Relaxed structures from a DFT study of these cases:
- an O vacancy with added S near the interface of amorphous SiO2 on amorphous InGaZnO4 (model 2)
- an O vacancy near the interface of amorphous SiO2 on amorphous InGaZnO4 (model 2)

They can include metastable forms and reference structures, such as a clean host or a free molecule. Learned potentials proposed many of the starting structures, and made any amorphous part.

A periodic cell (Ga20In20O149SSi35Zn20), relaxed in r2SCAN:
245
Lattice="11 0 0 0 11 0 0 0 26.7144" pbc="T T T"
In 8.401 5.791 0.101
In 10.98 9.033 0.061
Zn 9.014 1.161 0.238
O 6.977 1.459 0.16
O 3.513 9.044 0.157
Zn 10.723 3.514 0.619
O 7.235 3.962 0.55
O 6.708 6.912 0.749
O 6.789 9.489 0.9
Zn 5.888 0.178 0.982
O 9.733 10.545 0.989
Ga 2.533 10.515 1.107
Zn 2.651 7.557 1.242
O 9.717 7.805 1.29
Zn 2.346 2.545 1.734
O 3.953 6.237 1.688
O 4.219 0.05 1.788
O 9.532 2.409 1.79
O 1.425 9.174 1.813
O 1.015 4.073 2.018
O 9.077 5.329 2.102
O 1.615 0.844 2.159
In 8.478 9.235 2.264
Zn 10.557 0.728 2.447
Zn 10.698 6.565 2.357
In 7.893 3.443 2.591
In 5.716 6.658 2.592
O 1.481 6.834 2.94
O 3.519 3.323 2.979
In 2.833 5.245 3.187
O 6.598 2.008 3.358
O 7.463 7.645 3.455
Ga 4.559 10.264 3.456
O 8.933 10.827 3.533
Ga 1.619 8.593 3.636
O 6.751 5.072 3.651
O 3.526 8.758 3.697
O 6.362 10.196 3.743
In 0.057 3.614 3.8
Ga 8.488 5.991 3.842
Zn 4.817 2.401 4.021
Zn 1.913 0.836 4.261
O 0.156 1.643 4.251
Ga 7.358 0.675 4.422
O 9.143 4.077 4.409
O 4.438 6.261 4.413
O 10.063 6.747 4.428
O 3.856 0.63 4.48
O 0.908 10.019 4.613
Zn 10.077 0.094 5.148
O 1.539 4.651 5.077
Zn 6.881 8.687 5.105
Ga 5.732 5.152 5.338
Ga 3.714 7.724 5.441
O 1.789 7.785 5.537
O 8.628 1.353 5.644
O 4.572 3.65 5.6
O 5.028 9.022 5.948
Ga 2.766 3.626 6.123
In 0.245 6.343 6.12
O 6.653 6.74 6.135
O 8.319 9.569 6.071
O 6.173 0.975 6.216
O 2.361 1.81 6.264
In 9.031 3.253 6.415
O 7.043 4.237 6.418
In 4.302 0.085 6.496
Ga 1.083 9.486 6.455
O 10.979 10.976 6.93
O 3.972 6.683 7.016
O 9.559 5.312 7.128
O 2.688 9.897 7.242
Zn 7.85 0.396 7.272
Zn 6.144 2.695 7.259
Ga 7.741 5.804 7.337
Ga 0.893 1.489 7.396
O 10.89 3.024 7.41
O 10.869 8.322 7.433
Zn 5.559 7.759 7.477
Ga 9.048 8.844 7.556
O 2.805 4.122 7.886
O 8.033 2.274 8.129
O 1.07 6.107 8.183
Ga 2.975 5.958 8.35
O 8.226 7.41 8.361
O 4.423 0.646 8.565
Zn 0.003 4.511 8.656
O 8.362 10.14 8.748
Zn 3.348 2.521 8.854
O 5.421 3.079 9.006
O 5.404 8.767 9.027
O 1.682 1.431 9.065
O 7.21 5.26 9.085
Ga 0.664 7.825 9.224
In 3.524 9.743 9.15
O 2.583 7.759 9.539
Ga 8.582 2.697 9.809
O 4.191 5.768 9.784
Ga 8.734 6.199 9.835
Ga 5.672 4.657 9.928
Zn 9.84 10.607 9.949
O 0.505 9.596 9.998
O 9.972 1.532 10.144
O 9.485 4.376 10.146
O 10.357 7.079 10.274
In 7.017 8.972 10.275
In 5.27 1.361 10.415
Ga 0.712 2.003 10.487
O 3.693 2.677 10.838
O 1.052 3.825 10.803
O 3.487 10.634 11.028
O 7.357 2.17 11.127
Ga 3.744 7.111 11.083
O 7.889 7.167 11.17
O 6.081 10.649 11.306
O 8.714 9.815 11.449
Ga 2.736 3.944 11.659
In 1.566 10.163 11.71
O 5.944 4.763 11.763
O 5.328 7.895 11.817
Zn 10.518 4.494 11.888
O 0.928 1.146 12.078
O 3.08 5.71 12.233
In 9.637 8.096 12.224
O 2.749 8.316 12.25
In 7.623 0.411 12.456
Zn 6.909 3.396 12.719
In 4.418 9.682 12.71
In 6.708 6.453 12.773
Zn 1.684 7.041 13.174
O 0.283 9.235 13.223
S 10.691 6.188 13.318
O 2.59 3.451 13.427
O 6.201 1.818 13.529
O 10.226 3.241 13.617
O 8.048 4.699 13.659
O 8.044 7.776 13.79
O 2.448 10.566 13.784
O 8.919 0.507 13.944
In 0.982 2.073 13.909
O 5.602 10.446 14.182
In 3.576 5.048 14.268
O 5.336 6.275 14.43
Si 1.15 9.9 14.455
Si 9.138 3.943 14.64
Si 5.613 0.947 14.781
O 0.187 0.076 15.078
O 2.338 6.484 15.116
O 4.159 1.518 15.234
Si 9.55 10.882 15.25
Si 8.193 8.063 15.377
O 8.2 2.895 15.453
O 9.143 9.351 15.529
O 1.667 2.49 15.742
O 4.098 8.294 15.673
O 1.474 8.872 15.651
Si 5.351 7.267 15.755
O 9.908 4.697 15.886
O 6.663 8.158 15.929
O 6.555 1.03 16.11
Si 2.592 7.787 16.053
Si 3.188 2.405 16.151
O 3.931 3.963 16.161
O 8.855 6.957 16.32
O 9.162 0.705 16.578
Si 7.937 1.751 16.554
O 5.114 6.214 16.969
Si 9.422 5.674 17.088
Si 4.667 4.742 17.445
O 2.55 7.571 17.638
O 3.184 1.945 17.686
O 5.912 3.878 17.913
O 8.266 4.981 17.983
O 7.918 2.339 18.057
O 10.547 6.16 18.15
O 0.757 0.777 18.413
Si 7.39 3.767 18.571
O 3.618 4.843 18.643
Si 2.024 1.771 18.793
Si 2.57 7.931 19.212
O 1.394 3.185 19.259
O 9.872 9.772 19.261
O 2.991 9.461 19.497
Si 10.855 0.053 19.567
Si 10.845 6.543 19.706
O 1.117 7.532 19.772
O 2.89 1.091 19.986
O 3.637 7.042 20.021
Si 3.79 5.45 20.146
O 7.357 3.809 20.181
O 9.92 1.137 20.351
O 9.676 7.422 20.43
O 0.121 5.146 20.504
Si 9.284 8.987 20.604
O 0.955 10.521 20.646
Si 2.553 10.619 20.552
Si 1.254 3.989 20.659
O 5.257 5.229 20.71
O 2.652 4.733 21.032
O 7.69 9.055 20.963
Si 6.471 4.43 21.389
Si 9.389 0.591 21.793
O 0.982 2.865 21.789
O 9.814 9.977 21.837
O 7.767 0.545 21.894
O 3.182 10.512 22.007
Si 7.233 10.02 22.22
O 5.821 3.243 22.266
O 7.316 5.458 22.273
O 5.64 9.89 22.316
O 10.036 1.514 22.946
Si 4.398 10.614 23.041
Si 0.458 2.265 23.187
O 4.879 1.099 23.44
O 9.605 4.987 23.409
O 8.792 7.403 23.364
Si 8.243 5.876 23.529
Si 5.289 2.637 23.643
O 7.833 9.736 23.709
O 1.381 1.22 24.037
O 3.931 3.368 24.204
O 0.465 3.483 24.233
O 0.926 6.01 24.287
Si 8.859 8.666 24.379
O 3.881 9.903 24.385
Si 10.765 4.895 24.505
O 6.45 2.85 24.767
O 3.204 7.343 24.816
O 10.301 9.163 24.832
O 7.549 5.639 24.939
Si 2.038 6.376 25.405
Si 3.99 8.65 25.385
O 5.572 8.311 25.458
Si 1.199 1.267 25.663
Si 3.448 3.529 25.737
O 8.152 8.189 25.79
O 2.731 4.961 25.935
O 10.225 4.909 26.056
O 10.78 1.833 26.2
O 2.372 2.361 26.269
O 1.526 10.806 26.265
Si 6.361 2.923 26.389
Si 6.731 8.254 26.549
O 1.284 7.153 26.604
O 4.752 3.189 26.687

A periodic cell (Ga20In20O149SSi35Zn20), relaxed in r2SCAN:
245
Lattice="11 0 0 0 11 0 0 0 26.7144" pbc="T T T"
In 10.98 9.036 0.043
In 8.412 5.812 0.101
Zn 9.011 1.161 0.224
O 6.975 1.474 0.153
O 3.512 9.044 0.151
Zn 10.72 3.513 0.611
O 7.226 3.98 0.55
O 6.711 6.928 0.742
O 6.784 9.501 0.893
Zn 5.886 0.191 0.97
O 9.731 10.542 0.974
Ga 2.533 10.514 1.096
Zn 2.655 7.557 1.235
O 9.716 7.796 1.263
Zn 2.345 2.542 1.725
O 3.956 6.236 1.677
O 4.219 0.052 1.778
O 9.531 2.404 1.778
O 1.424 9.175 1.805
O 1.015 4.071 2.011
O 1.613 0.84 2.149
O 9.085 5.33 2.088
In 8.48 9.228 2.245
Zn 10.711 6.565 2.331
Zn 10.554 0.723 2.434
In 7.892 3.443 2.574
In 5.719 6.661 2.58
O 1.489 6.835 2.935
O 3.521 3.317 2.968
In 2.837 5.239 3.173
O 6.601 2 3.341
O 7.469 7.646 3.444
Ga 4.563 10.264 3.445
O 8.939 10.813 3.52
O 6.754 5.075 3.638
Ga 1.627 8.597 3.625
O 3.535 8.755 3.683
O 6.363 10.188 3.739
In 0.062 3.604 3.794
Ga 8.494 5.991 3.82
Zn 4.822 2.395 4.006
Zn 1.914 0.829 4.245
O 0.156 1.632 4.24
Ga 7.361 0.664 4.4
O 9.142 4.071 4.378
O 4.443 6.262 4.402
O 10.07 6.758 4.393
O 3.857 0.628 4.467
O 0.915 10.017 4.611
Zn 10.081 0.085 5.141
O 1.554 4.643 5.058
Zn 6.888 8.687 5.102
Ga 5.733 5.156 5.323
Ga 3.728 7.724 5.432
O 1.804 7.794 5.527
O 8.619 1.332 5.627
O 4.58 3.646 5.583
O 5.026 9.028 5.947
Ga 2.775 3.61 6.111
In 0.267 6.354 6.063
O 6.662 6.754 6.121
O 8.323 9.571 6.075
O 6.163 0.98 6.212
O 2.38 1.79 6.268
In 9.006 3.235 6.37
O 7.042 4.245 6.404
In 4.287 0.104 6.494
Ga 1.096 9.486 6.455
O 10.981 10.966 6.926
O 9.563 5.311 7.036
O 3.987 6.674 7.005
Zn 6.131 2.704 7.24
Zn 7.831 0.394 7.27
O 10.893 3.002 7.297
Ga 7.757 5.814 7.304
O 2.69 9.904 7.256
Ga 0.9 1.476 7.394
O 10.887 8.33 7.449
Zn 5.563 7.759 7.471
Ga 9.072 8.874 7.562
O 2.82 4.11 7.87
O 8.032 2.274 8.112
O 1.086 6.103 8.116
Ga 2.982 5.944 8.334
O 8.296 7.404 8.346
Zn 10.961 4.524 8.466
O 4.426 0.65 8.569
O 8.355 10.143 8.76
Zn 3.332 2.522 8.878
O 5.425 3.096 8.988
O 5.425 8.757 9.026
O 1.658 1.451 9.078
O 7.164 5.324 9.051
Ga 0.676 7.803 9.216
In 3.55 9.735 9.154
O 2.581 7.754 9.526
Ga 8.601 2.698 9.791
O 4.173 5.762 9.79
Ga 8.7 6.207 9.803
Ga 5.666 4.668 9.922
O 9.503 4.393 9.966
Zn 9.817 10.613 9.982
O 9.984 1.536 10.128
O 0.425 9.518 10.079
O 10.455 6.878 10.277
In 7 8.967 10.32
In 5.316 1.387 10.385
Ga 0.7 2.058 10.51
O 1.161 3.869 10.722
O 3.738 2.672 10.853
O 3.462 10.622 11.021
O 7.373 2.183 11.115
Ga 3.748 7.107 11.096
O 7.947 7.169 11.196
O 6.071 10.666 11.296
Zn 10.809 5.09 11.357
O 8.699 9.807 11.482
Ga 2.791 3.942 11.68
O 5.983 4.777 11.744
In 1.548 10.194 11.724
O 5.353 7.903 11.808
O 0.936 1.192 12.095
O 3.096 5.718 12.248
O 2.751 8.315 12.243
In 9.623 8.122 12.336
In 7.599 0.424 12.471
Zn 6.946 3.412 12.723
In 4.399 9.692 12.708
In 6.733 6.444 12.807
Zn 1.656 7.107 13.219
S 10.699 6.112 13.293
O 0.301 9.217 13.264
O 2.582 3.476 13.444
O 6.226 1.837 13.542
O 7.996 4.731 13.726
O 10.113 3.142 13.8
O 2.456 10.55 13.785
In 0.904 2.173 13.929
O 8.063 7.783 13.852
O 8.879 0.456 13.964
O 5.6 10.464 14.157
In 3.546 5.088 14.293
O 5.308 6.334 14.428
Si 1.153 9.931 14.486
Si 9.073 3.95 14.717
Si 5.62 0.956 14.783
O 0.175 0.102 15.077
O 2.308 6.535 15.131
O 4.173 1.542 15.232
Si 9.542 10.905 15.281
Si 8.177 8.098 15.444
O 8.068 2.992 15.579
O 9.149 9.371 15.604
O 4.076 8.332 15.703
O 1.462 8.923 15.704
O 1.678 2.506 15.752
Si 5.333 7.31 15.763
O 9.866 4.758 15.92
O 6.631 8.223 15.935
O 6.552 0.988 16.122
Si 3.198 2.425 16.149
Si 2.574 7.825 16.087
O 3.939 3.99 16.166
O 8.775 6.987 16.422
O 9.167 0.773 16.581
Si 7.893 1.765 16.599
O 5.116 6.243 16.969
Si 9.395 5.698 17.145
Si 4.673 4.771 17.451
O 3.199 1.967 17.688
O 2.538 7.581 17.666
O 5.916 3.913 17.933
O 7.854 2.296 18.125
O 8.296 4.954 18.068
O 10.545 6.201 18.173
O 0.762 0.8 18.412
Si 7.379 3.752 18.613
O 3.619 4.877 18.645
Si 2.03 1.796 18.787
Si 2.565 7.952 19.238
O 1.397 3.209 19.255
O 9.877 9.793 19.261
O 2.987 9.485 19.508
Si 10.856 0.08 19.565
Si 10.844 6.567 19.73
O 1.116 7.555 19.809
O 2.892 1.118 19.985
O 3.637 7.067 20.043
O 7.337 3.791 20.221
Si 3.789 5.473 20.152
O 9.914 1.161 20.345
O 9.673 7.446 20.45
O 0.12 5.164 20.517
Si 9.282 9.013 20.604
Si 2.55 10.649 20.556
Si 1.255 4.006 20.658
O 5.255 5.251 20.719
O 0.952 10.555 20.652
O 2.652 4.75 21.035
O 7.686 9.083 20.954
Si 6.452 4.438 21.408
Si 9.382 0.617 21.788
O 0.985 2.876 21.785
O 9.807 10.005 21.837
O 7.76 0.571 21.892
O 3.177 10.543 22.011
Si 7.228 10.044 22.213
O 5.783 3.255 22.275
O 7.299 5.461 22.293
O 5.635 9.911 22.312
O 10.031 1.536 22.942
Si 4.393 10.626 23.045
Si 0.458 2.277 23.181
O 9.601 5 23.41
O 8.781 7.416 23.359
O 4.876 1.103 23.47
Si 8.239 5.889 23.534
Si 5.272 2.646 23.655
O 7.828 9.755 23.701
O 1.378 1.227 24.03
O 3.912 3.373 24.212
O 0.466 3.492 24.23
O 0.925 6.018 24.283
Si 8.854 8.683 24.368
O 3.869 9.899 24.377
Si 10.764 4.903 24.501
O 6.439 2.875 24.769
O 3.207 7.337 24.817
O 10.301 9.174 24.816
O 7.553 5.658 24.949
Si 2.034 6.378 25.404
O 5.571 8.319 25.448
Si 3.988 8.65 25.378
Si 1.194 1.268 25.655
Si 3.437 3.533 25.745
O 8.151 8.214 25.783
O 2.717 4.963 25.945
O 10.229 4.914 26.054
O 10.774 1.833 26.19
O 2.364 2.36 26.271
O 1.523 10.805 26.256
Si 6.354 2.939 26.39
Si 6.73 8.267 26.54
O 1.282 7.16 26.601
O 4.743 3.194 26.692

A periodic cell (Ga20In20O149SSi35Zn20, charge +1, net moment 1 μB), relaxed in r2SCAN:
245
Lattice="11 0 0 0 11 0 0 0 26.7144" pbc="T T T"
In 10.984 9.035 0.039
In 8.416 5.817 0.097
Zn 9.02 1.162 0.22
O 6.985 1.477 0.155
O 3.52 9.034 0.16
O 7.236 3.98 0.549
Zn 10.73 3.516 0.597
O 6.711 6.923 0.748
Zn 5.883 0.187 0.937
O 6.776 9.495 0.897
O 9.732 10.54 0.975
Ga 2.541 10.507 1.09
Zn 2.656 7.547 1.23
O 9.72 7.793 1.26
Zn 2.362 2.539 1.707
O 3.953 6.225 1.687
O 4.226 0.05 1.772
O 9.553 2.408 1.791
O 1.429 9.17 1.806
O 1.031 4.074 2
O 1.62 0.839 2.142
O 9.091 5.329 2.088
In 8.479 9.218 2.235
Zn 10.715 6.563 2.324
Zn 10.564 0.71 2.422
In 7.896 3.44 2.562
In 5.718 6.655 2.58
O 3.495 3.295 3.009
O 1.485 6.829 2.95
In 2.83 5.229 3.171
O 6.609 1.999 3.343
O 7.465 7.641 3.45
Ga 4.568 10.255 3.432
O 8.945 10.791 3.524
O 6.756 5.07 3.638
Ga 1.632 8.594 3.617
O 3.539 8.747 3.696
In 0.054 3.582 3.758
Ga 8.496 5.99 3.812
O 6.363 10.174 3.754
Zn 4.831 2.383 4.005
Zn 1.925 0.818 4.216
O 0.168 1.62 4.248
Ga 7.371 0.65 4.379
O 9.147 4.062 4.371
O 4.442 6.247 4.416
O 10.06 6.77 4.398
O 3.859 0.616 4.458
O 0.927 10.005 4.615
Zn 10.096 0.08 5.129
O 1.539 4.628 5.068
Zn 6.886 8.678 5.108
Ga 5.744 5.148 5.319
Ga 3.727 7.711 5.436
O 1.802 7.78 5.546
O 8.617 1.305 5.622
O 4.594 3.631 5.608
In 0.272 6.338 6.042
O 5.022 9.011 5.968
Ga 2.775 3.594 6.097
O 6.664 6.749 6.139
O 8.296 9.565 6.121
O 6.154 0.973 6.207
O 2.4 1.771 6.283
In 9.004 3.206 6.345
O 7.061 4.241 6.397
In 4.283 0.091 6.48
Ga 1.105 9.465 6.455
O 10.971 10.933 6.925
O 9.586 5.28 7.012
O 3.967 6.666 7.026
Zn 6.11 2.705 7.195
Zn 7.81 0.368 7.255
O 10.871 2.936 7.309
Ga 7.784 5.804 7.289
O 2.686 9.91 7.269
Ga 0.909 1.433 7.381
Zn 5.556 7.739 7.477
O 10.904 8.328 7.49
Ga 9.095 8.877 7.582
O 2.769 4.089 7.866
O 8.014 2.249 8.106
O 1.062 6.104 8.182
Ga 2.958 5.916 8.332
O 8.376 7.368 8.349
Zn 10.982 4.487 8.392
O 4.452 0.631 8.572
O 8.341 10.12 8.799
Zn 3.326 2.494 8.855
O 5.405 3.115 8.946
O 7.149 5.341 9.04
O 1.673 1.384 9.069
O 5.419 8.711 9.054
Ga 0.67 7.806 9.245
In 3.567 9.734 9.151
O 2.566 7.784 9.565
Ga 8.605 2.694 9.763
O 4.122 5.739 9.807
Ga 8.684 6.196 9.81
O 9.502 4.406 9.923
Ga 5.648 4.68 9.883
Zn 9.777 10.638 10.024
O 9.989 1.55 10.141
O 0.346 9.492 10.148
In 5.369 1.412 10.337
In 6.996 9.003 10.318
O 10.462 6.908 10.408
Ga 0.729 2.009 10.493
O 1.213 3.81 10.7
O 3.751 2.627 10.836
O 3.443 10.578 11.037
O 7.377 2.194 11.103
Ga 3.725 7.106 11.102
Zn 10.863 5.038 11.232
O 7.937 7.181 11.191
O 6.058 10.687 11.301
O 8.666 9.827 11.549
Ga 2.845 3.929 11.652
O 5.962 4.786 11.709
In 1.544 10.133 11.728
O 5.336 7.908 11.83
O 0.907 1.141 12.095
O 3.094 5.698 12.265
In 9.606 8.107 12.291
O 2.736 8.278 12.282
In 7.561 0.44 12.516
Zn 6.926 3.427 12.678
In 4.403 9.699 12.72
In 6.699 6.447 12.783
S 10.764 5.92 13.231
Zn 1.701 7.052 13.292
O 0.296 9.047 13.293
O 2.627 3.426 13.414
O 6.197 1.894 13.554
O 7.984 4.759 13.666
O 10.276 3.431 13.825
O 8.15 7.657 13.85
O 2.423 10.487 13.781
O 8.989 0.745 13.875
In 0.965 2.142 13.89
O 5.653 10.506 14.141
In 3.547 5.034 14.306
O 5.289 6.285 14.409
Si 1.131 9.854 14.491
Si 9.064 4.094 14.712
Si 5.625 0.997 14.795
O 0.173 0.069 15.01
Si 9.532 0.021 15.182
O 2.294 6.485 15.169
O 4.156 1.503 15.261
Si 8.167 8.147 15.403
O 8.988 9.524 15.375
O 8.159 3.031 15.522
O 1.665 2.491 15.73
Si 5.311 7.27 15.735
O 4.055 8.296 15.679
O 1.439 8.879 15.731
O 6.606 8.192 15.837
O 9.77 4.985 15.888
O 6.587 1.078 16.111
Si 2.565 7.79 16.118
Si 3.178 2.4 16.169
O 3.923 3.961 16.179
O 9.2 0.827 16.531
O 8.853 7.248 16.533
Si 7.943 1.838 16.58
O 5.113 6.215 16.95
Si 9.344 5.86 17.183
Si 4.656 4.753 17.463
O 3.159 1.95 17.702
O 2.554 7.573 17.694
O 5.895 3.886 17.941
O 8.18 5.102 18.008
O 7.946 2.414 18.082
O 10.521 6.206 18.229
O 0.738 0.795 18.433
Si 7.378 3.831 18.599
O 3.603 4.884 18.65
Si 2.002 1.789 18.818
O 1.381 3.212 19.268
Si 2.57 7.953 19.271
O 9.861 9.786 19.285
O 2.989 9.486 19.531
Si 10.839 0.071 19.593
Si 10.844 6.574 19.784
O 1.117 7.56 19.831
O 2.873 1.117 20.007
O 3.638 7.06 20.069
O 7.374 3.847 20.204
Si 3.786 5.465 20.167
O 9.9 1.157 20.366
O 9.674 7.449 20.499
O 0.124 5.167 20.554
Si 9.271 9.014 20.637
Si 2.54 10.646 20.581
Si 1.252 4.001 20.68
O 5.259 5.235 20.704
O 0.942 10.541 20.668
O 2.656 4.735 21.048
O 7.675 9.082 20.976
Si 6.469 4.452 21.407
Si 9.366 0.621 21.812
O 0.978 2.864 21.793
O 7.744 0.571 21.909
O 9.797 10.01 21.863
O 3.162 10.543 22.037
Si 7.212 10.044 22.231
O 5.82 3.254 22.266
O 7.296 5.488 22.293
O 5.62 9.906 22.321
O 10.018 1.542 22.962
Si 4.388 10.634 23.059
Si 0.449 2.275 23.193
O 9.596 5.005 23.41
O 8.787 7.426 23.369
O 4.882 1.113 23.461
Si 8.239 5.901 23.538
Si 5.29 2.653 23.645
O 7.812 9.757 23.72
O 1.375 1.226 24.032
O 3.931 3.385 24.202
O 0.463 3.495 24.236
O 0.923 6.022 24.278
Si 8.85 8.692 24.378
O 3.877 9.92 24.404
Si 10.762 4.908 24.498
O 6.452 2.876 24.766
O 3.201 7.348 24.81
O 10.294 9.193 24.822
O 7.549 5.663 24.95
Si 2.035 6.38 25.396
O 5.571 8.309 25.448
Si 3.99 8.651 25.381
Si 1.203 1.266 25.657
Si 3.449 3.538 25.733
O 8.153 8.212 25.794
O 2.724 4.966 25.935
O 10.231 4.92 26.053
O 10.785 1.831 26.198
O 2.377 2.361 26.265
O 1.53 10.802 26.256
Si 6.363 2.942 26.385
Si 6.727 8.261 26.542
O 1.283 7.156 26.6
O 4.751 3.199 26.688

A periodic cell (Ga20In20O149SSi35Zn20, charge +1, net moment 1 μB), relaxed in r2SCAN:
245
Lattice="11 0 0 0 11 0 0 0 26.7144" pbc="T T T"
In 8.38 5.745 0.062
In 0.008 9.025 0.075
Zn 9.003 1.18 0.225
O 6.971 1.444 0.164
O 3.526 9.04 0.161
Zn 10.724 3.51 0.607
O 7.22 3.941 0.553
O 6.716 6.89 0.746
Zn 5.872 0.14 0.924
O 6.792 9.464 0.901
O 9.722 10.57 1.041
Ga 2.551 10.506 1.107
Zn 2.671 7.546 1.231
O 9.75 7.842 1.318
Zn 2.339 2.539 1.703
O 3.958 6.21 1.671
O 4.233 0.043 1.795
O 9.541 2.394 1.786
O 1.441 9.175 1.818
O 1.012 4.064 2.011
O 9.085 5.33 2.065
O 1.62 0.836 2.172
Zn 10.721 6.541 2.321
In 8.455 9.195 2.277
Zn 10.576 0.722 2.465
In 7.901 3.429 2.574
In 5.72 6.628 2.574
O 1.499 6.828 2.926
O 3.49 3.292 2.985
In 2.834 5.229 3.168
O 6.607 2.013 3.384
O 7.466 7.625 3.447
Ga 4.602 10.244 3.453
O 9.029 10.812 3.51
O 6.768 5.058 3.632
Ga 1.641 8.581 3.628
O 3.557 8.745 3.688
O 6.421 10.189 3.742
In 0.081 3.583 3.8
Ga 8.506 5.974 3.808
Zn 4.808 2.388 3.995
O 0.14 1.592 4.222
Zn 1.931 0.821 4.289
O 9.153 4.04 4.367
O 4.454 6.238 4.396
O 10.084 6.723 4.385
O 3.892 0.601 4.484
Ga 7.297 0.694 4.484
O 0.908 9.998 4.619
O 1.562 4.632 5.05
Zn 6.921 8.651 5.118
Zn 10.05 10.961 5.186
Ga 5.746 5.139 5.316
Ga 3.752 7.707 5.427
O 1.825 7.778 5.517
O 8.652 1.276 5.643
O 4.597 3.622 5.592
O 5.065 9.012 5.937
O 8.455 9.517 5.976
Ga 2.784 3.602 6.102
In 0.278 6.337 6.064
O 6.674 6.741 6.113
O 6.205 0.96 6.219
O 2.355 1.783 6.215
In 9.023 3.229 6.362
O 7.06 4.231 6.385
In 4.325 0.063 6.505
Ga 1.127 9.454 6.458
O 0.001 10.953 6.909
O 9.574 5.295 7.027
O 4.001 6.659 6.997
Zn 6.121 2.725 7.239
Zn 7.856 0.432 7.339
O 10.903 2.996 7.282
Ga 7.775 5.804 7.295
O 2.714 9.887 7.251
Ga 0.907 1.474 7.386
O 10.915 8.315 7.443
Zn 5.575 7.727 7.482
Ga 9.1 8.857 7.543
O 2.835 4.093 7.859
O 8.033 2.296 8.104
O 1.098 6.081 8.103
Ga 2.991 5.933 8.33
O 8.31 7.397 8.324
Zn 10.973 4.507 8.48
O 4.44 0.644 8.557
O 8.376 10.136 8.709
Zn 3.343 2.516 8.88
O 5.431 3.088 8.99
O 7.166 5.325 9.034
O 5.439 8.77 9.003
O 1.672 1.439 9.058
Ga 0.686 7.787 9.22
In 3.555 9.725 9.164
O 2.588 7.741 9.514
Ga 8.606 2.687 9.802
O 4.185 5.758 9.778
Ga 8.706 6.199 9.796
Ga 5.677 4.664 9.92
O 9.501 4.378 9.961
Zn 9.805 10.592 9.988
O 9.996 1.517 10.075
O 0.424 9.506 10.066
O 10.462 6.853 10.258
In 5.318 1.379 10.398
In 6.965 8.928 10.359
Ga 0.705 2.038 10.496
O 1.158 3.855 10.694
O 3.734 2.66 10.843
O 3.457 10.613 11.02
O 7.376 2.157 11.11
Ga 3.75 7.088 11.099
O 7.95 7.145 11.193
O 6.057 10.652 11.292
Zn 10.807 5.068 11.361
O 8.678 9.787 11.461
Ga 2.782 3.928 11.674
O 5.997 4.76 11.735
In 1.54 10.18 11.718
O 5.357 7.895 11.797
O 0.931 1.18 12.082
O 3.101 5.697 12.242
O 2.749 8.295 12.234
In 9.617 8.115 12.343
In 7.566 0.389 12.498
Zn 6.958 3.396 12.724
In 4.379 9.677 12.727
In 6.742 6.418 12.817
Zn 1.666 7.081 13.223
O 0.294 9.212 13.248
S 10.699 6.105 13.285
O 2.57 3.457 13.432
O 6.212 1.834 13.537
O 8 4.726 13.716
O 10.114 3.144 13.783
O 8.057 7.78 13.843
O 2.459 10.525 13.774
O 8.91 0.451 13.931
In 0.893 2.157 13.927
O 5.625 10.46 14.136
In 3.545 5.054 14.299
O 5.303 6.311 14.416
Si 1.152 9.912 14.479
Si 9.077 3.945 14.712
Si 5.617 0.949 14.784
O 0.183 0.088 15.07
O 2.309 6.508 15.125
O 4.163 1.511 15.233
Si 9.546 10.9 15.266
Si 8.174 8.09 15.439
O 8.066 2.982 15.559
O 9.137 9.371 15.586
O 1.674 2.489 15.744
O 4.073 8.312 15.681
O 1.456 8.893 15.685
Si 5.328 7.286 15.755
O 9.866 4.748 15.916
O 6.626 8.198 15.927
O 6.556 0.982 16.114
Si 2.573 7.803 16.08
Si 3.19 2.397 16.155
O 3.935 3.96 16.165
O 8.791 6.984 16.407
O 9.172 0.773 16.561
Si 7.897 1.762 16.59
O 5.103 6.219 16.956
Si 9.393 5.691 17.141
Si 4.667 4.748 17.45
O 3.186 1.937 17.691
O 2.539 7.569 17.658
O 5.91 3.891 17.93
O 8.278 4.956 18.049
O 7.867 2.295 18.114
O 10.537 6.184 18.178
O 0.752 0.78 18.426
Si 7.378 3.746 18.605
O 3.615 4.857 18.644
Si 2.023 1.773 18.798
Si 2.562 7.938 19.232
O 1.396 3.19 19.261
O 9.868 9.775 19.281
O 2.98 9.47 19.506
Si 10.849 0.06 19.581
Si 10.842 6.55 19.734
O 1.113 7.54 19.802
O 2.885 1.098 19.998
O 3.634 7.052 20.036
Si 3.788 5.459 20.149
O 7.342 3.785 20.213
O 9.908 1.139 20.366
O 0.123 5.148 20.523
O 9.676 7.425 20.467
Si 9.283 8.991 20.624
Si 2.544 10.626 20.561
Si 1.258 3.992 20.661
O 5.256 5.244 20.713
O 0.946 10.533 20.666
O 2.656 4.733 21.037
O 7.688 9.055 20.981
Si 6.464 4.446 21.397
Si 9.383 0.595 21.809
O 0.988 2.865 21.794
O 7.761 0.546 21.928
O 9.806 9.98 21.863
O 3.17 10.508 22.019
Si 7.227 10.018 22.233
O 5.808 3.274 22.29
O 7.324 5.486 22.258
O 5.634 9.889 22.329
O 10.036 1.518 22.961
Si 4.389 10.616 23.042
Si 0.463 2.26 23.184
O 4.864 1.103 23.441
O 9.603 4.966 23.407
O 8.844 7.396 23.393
Si 8.254 5.877 23.514
Si 5.272 2.639 23.645
O 7.813 9.714 23.729
O 1.381 1.209 24.04
O 3.914 3.365 24.216
O 0.478 3.473 24.244
O 0.919 6.01 24.292
Si 8.861 8.669 24.392
O 3.884 9.907 24.397
Si 10.767 4.883 24.496
O 6.431 2.839 24.777
O 3.203 7.336 24.828
O 7.532 5.632 24.913
O 10.28 9.222 24.877
Si 2.033 6.369 25.406
Si 3.995 8.645 25.381
O 5.576 8.298 25.459
Si 1.189 1.254 25.659
Si 3.434 3.522 25.743
O 8.166 8.162 25.804
O 10.223 4.899 26.05
O 2.715 4.954 25.951
O 10.768 1.815 26.202
O 2.356 2.35 26.281
O 1.515 10.797 26.284
Si 6.339 2.905 26.391
Si 6.738 8.229 26.543
O 1.283 7.151 26.611
O 4.733 3.171 26.701
